Relaxed structures: Pm-3m LaPd3(111) on Fm-3m Cu(111)

3 cells of LaPd3(111) on 16 of Cu(111), with [11-2] along [10-1]; the film is strained by −1.5% and −1.5% in the plane and +1.6% along its normal. The learned potential PET-MAD placed the film on the substrate, for up to three pairs of terminations. DFT then relaxed up to 6 Å on each side of the interface, with the rest of the substrate held and the rest of the film rigid, and the same atoms of each slab alone.

The interface (96 Cu, 15 La and 45 Pd atoms), relaxed in r2SCAN+rVV10:
156
Lattice="10.0957 0 0 -5.0479 8.7432 0 0 0 35.84" pbc="T T F"
Cu 1.262 0.724 6.655
Cu 3.787 0.724 6.655
Cu 6.31 0.724 6.655
Cu 8.834 0.724 6.655
Cu 0.001 2.909 6.655
Cu 2.524 2.909 6.655
Cu 5.048 2.909 6.655
Cu 7.572 2.909 6.655
Cu -1.261 5.095 6.655
Cu 1.262 5.095 6.655
Cu 3.786 5.095 6.655
Cu 6.31 5.095 6.655
Cu -2.523 7.281 6.655
Cu 0.001 7.281 6.655
Cu 2.525 7.281 6.655
Cu 5.048 7.281 6.655
Cu 0 1.452 8.682
Cu 2.524 1.452 8.682
Cu 5.048 1.452 8.682
Cu 7.572 1.452 8.682
Cu -1.262 3.638 8.682
Cu 1.262 3.638 8.682
Cu 3.786 3.638 8.682
Cu 6.31 3.638 8.682
Cu -2.524 5.824 8.682
Cu 0 5.824 8.682
Cu 2.524 5.824 8.682
Cu 5.048 5.824 8.682
Cu -3.786 8.009 8.682
Cu -1.262 8.009 8.682
Cu 1.262 8.009 8.682
Cu 3.786 8.009 8.682
Cu 0.005 0.002 10.715
Cu 2.529 0.002 10.715
Cu 5.053 0.002 10.715
Cu 7.577 0.002 10.715
Cu -1.257 2.188 10.715
Cu 1.267 2.188 10.715
Cu 3.791 2.188 10.715
Cu 6.315 2.188 10.715
Cu -2.519 4.374 10.715
Cu 0.005 4.374 10.715
Cu 2.529 4.374 10.715
Cu 5.053 4.374 10.715
Cu -3.781 6.559 10.715
Cu -1.257 6.559 10.715
Cu 1.267 6.559 10.715
Cu 3.791 6.559 10.715
Cu 0.024 7.277 12.749
Cu 1.275 0.729 12.756
Cu 3.796 0.731 12.756
Cu 6.319 0.732 12.765
Cu 8.85 0.733 12.77
Cu 0.007 2.912 12.765
Cu 2.537 2.927 12.751
Cu 5.06 2.912 12.769
Cu 7.584 2.915 12.757
Cu -1.254 5.102 12.772
Cu 1.278 5.102 12.768
Cu 3.796 5.103 12.766
Cu 6.326 5.1 12.764
Cu -2.511 7.288 12.757
Cu 2.538 7.283 12.767
Cu 5.047 7.282 12.752
Cu 0.061 1.441 14.84
Cu 5.063 1.432 14.837
Cu 2.555 1.5 14.779
Cu 7.606 1.453 14.814
Cu -1.238 3.63 14.818
Cu 1.285 3.628 14.814
Cu 3.826 3.636 14.82
Cu 6.346 3.629 14.815
Cu -2.497 5.85 14.838
Cu 0.027 5.808 14.821
Cu 2.56 5.821 14.843
Cu 5.094 5.814 14.815
Cu -3.798 7.976 14.777
Cu -1.18 7.984 14.777
Cu 1.294 8.015 14.814
Cu 3.814 8.017 14.822
Cu -2.493 8.731 16.6
Cu -1.204 2.159 16.846
Cu 6.329 2.161 16.849
Cu 0.028 4.346 16.845
Cu 2.545 4.338 16.848
Cu -2.502 4.405 16.84
Cu 5.079 4.371 16.84
Cu 1.259 6.568 16.845
Cu 3.864 6.569 16.841
Cu 2.541 8.725 16.844
Cu 0.051 0.002 16.923
Cu 3.812 2.17 16.914
Cu -1.228 6.57 16.923
Cu 5.075 0.005 16.982
Cu 1.304 2.179 16.981
Cu -3.746 6.558 17
Pd 0.02 1.481 19.185
Pd 5.109 1.566 19.177
Pd 2.638 2.994 19.173
Pd -2.408 5.852 19.191
Pd 0.062 7.285 19.18
Pd 5.062 7.367 19.188
La 2.59 0.055 19.312
Pd 7.696 0.069 19.325
Pd 5.091 4.386 19.33
Pd 0.051 4.484 19.326
La 7.642 2.975 19.418
La 2.594 5.889 19.413
Pd 0.901 0.063 21.689
La 5.941 0.063 21.702
Pd 3.434 1.522 21.688
La 0.919 2.963 21.703
La 5.965 5.905 21.706
Pd -1.61 7.342 21.689
Pd 8.492 1.508 21.753
Pd 5.942 2.977 21.752
Pd -1.61 4.443 21.753
Pd 3.441 4.421 21.751
Pd 0.896 5.895 21.753
Pd 3.438 7.356 21.752
Pd 4.277 0.066 24.167
La 9.325 0.066 24.167
Pd 1.753 1.524 24.167
Pd 6.801 1.524 24.167
Pd -0.771 2.981 24.167
La 4.277 2.981 24.167
Pd 1.753 4.438 24.167
Pd 6.801 4.438 24.167
La -0.771 5.895 24.167
Pd 4.277 5.895 24.167
Pd -3.295 7.352 24.167
Pd 1.753 7.352 24.167
La 2.595 0.069 26.59
Pd 7.61 0.07 26.623
Pd 5.134 1.499 26.621
Pd 0.086 1.556 26.624
Pd 2.562 2.985 26.623
La 7.643 2.984 26.59
Pd 0.086 4.413 26.621
Pd 5.134 4.47 26.624
Pd -2.486 5.899 26.623
La 2.595 5.898 26.59
Pd 5.134 7.327 26.621
Pd 0.086 7.384 26.624
Pd 8.488 1.515 28.949
Pd 3.44 4.429 28.949
Pd -1.608 7.343 28.949
Pd 0.893 0.072 28.95
Pd 3.443 1.541 28.951
Pd 5.941 2.986 28.95
Pd -1.605 4.455 28.951
Pd 0.893 5.901 28.95
Pd 3.443 7.37 28.951
La 5.956 0.077 29.246
La 0.908 2.992 29.246
La 5.956 5.906 29.246

The strained slab of Pm-3m LaPd3(111) alone (15 La and 45 Pd atoms), relaxed in r2SCAN+rVV10:
60
Lattice="10.0957 0 0 -5.0479 8.7432 0 0 0 24" pbc="T T F"
La 2.58 0.067 6.911
La 7.628 2.981 6.911
La 2.58 5.896 6.912
Pd 7.666 0.069 7.224
Pd 0.052 1.51 7.22
Pd 5.093 1.554 7.225
Pd 2.618 2.983 7.224
Pd 5.1 4.424 7.219
Pd 0.045 4.468 7.225
Pd -2.43 5.898 7.224
Pd 0.052 7.338 7.22
Pd 5.093 7.382 7.225
Pd 0.928 0.077 9.553
La 5.956 0.076 9.573
Pd 3.415 1.504 9.551
Pd 8.47 1.551 9.553
La 0.908 2.991 9.573
Pd 5.976 2.991 9.553
Pd -1.633 4.418 9.551
Pd 3.422 4.466 9.553
Pd 0.928 5.906 9.553
La 5.956 5.905 9.573
Pd 3.415 7.332 9.551
Pd -1.625 7.38 9.553
Pd 4.271 0.071 12.001
La 9.319 0.071 12.001
Pd 1.747 1.528 12.001
Pd 6.795 1.528 12.001
Pd -0.777 2.985 12.001
La 4.271 2.985 12.001
Pd 1.747 4.442 12.001
Pd 6.795 4.442 12.001
La -0.777 5.9 12.001
Pd 4.271 5.9 12.001
Pd -3.301 7.357 12.001
Pd 1.747 7.357 12.001
La 2.589 0.074 14.425
La 7.637 2.988 14.425
La 2.589 5.902 14.425
Pd 7.604 0.074 14.457
Pd 5.128 1.503 14.456
Pd 0.08 1.56 14.458
Pd 2.556 2.989 14.457
Pd 0.08 4.417 14.456
Pd 5.128 4.474 14.458
Pd -2.492 5.903 14.457
Pd 5.128 7.332 14.456
Pd 0.08 7.389 14.458
Pd 0.887 0.076 16.784
Pd 3.437 1.545 16.785
Pd 8.482 1.519 16.783
Pd 5.935 2.991 16.784
Pd 3.434 4.433 16.783
Pd -1.611 4.46 16.785
Pd 0.887 5.905 16.784
Pd -1.614 7.348 16.783
Pd 3.437 7.374 16.785
La 5.95 0.082 17.08
La 0.902 2.996 17.08
La 5.95 5.911 17.08
